Relaxed crystal structures

K2HfI6 (C2/m), relaxed in r2SCAN+rVV10:
{"group": "C2/m", "cell": {"a": 13.877, "b": 8.049, "c": 8.167, "beta": 126.64}, "sites": [["K", "4i", 0.2471, 0, 0.7377], ["Hf", "2a", 0, 0, 0], ["I", "4i", 0.2475, 0, 0.1657], ["I", "8j", 0.0444, 0.2482, 0.2857]]}

Na2HfCl6 (R-3), relaxed in r2SCAN+rVV10:
{"group": "R-3", "cell": {"a": 6.774, "c": 17.203}, "sites": [["Na", "6c", 0, 0, 0.3241], ["Hf", "3a", 0, 0, 0], ["Cl", "18f", -0.0168, 0.2889, 0.9182]]}

Li2ZrBr6 (P-31m), relaxed in r2SCAN+rVV10:
{"group": "P-31m", "cell": {"a": 6.65, "c": 6.247}, "sites": [["Li", "2c", "1/3", "2/3", 0], ["Zr", "1a", 0, 0, 0], ["Br", "6k", 0.3241, 0, 0.2428]]}

Rb2TiCl6 (Fm-3m), relaxed in r2SCAN+rVV10:
{"group": "Fm-3m", "cell": {"a": 9.847}, "sites": [["Rb", "8c", 0.25, 0.25, 0.25], ["Ti", "4a", 0, 0, 0], ["Cl", "24e", 0.2384, 0, 0]]}

K2ZrI6 (R-3), relaxed in r2SCAN+rVV10:
{"group": "R-3", "cell": {"a": 8.135, "c": 19.337}, "sites": [["K", "6c", 0, 0, 0.2691], ["Zr", "3a", 0, 0, 0], ["I", "18f", 0.0892, 0.3231, 0.0849]]}

Na2ZrI6 (R-3), relaxed in r2SCAN+rVV10:
{"group": "R-3", "cell": {"a": 7.599, "c": 20.29}, "sites": [["Na", "6c", 0, 0, 0.3282], ["Zr", "3a", 0, 0, 0], ["I", "18f", 0.011, 0.3107, 0.0842]]}
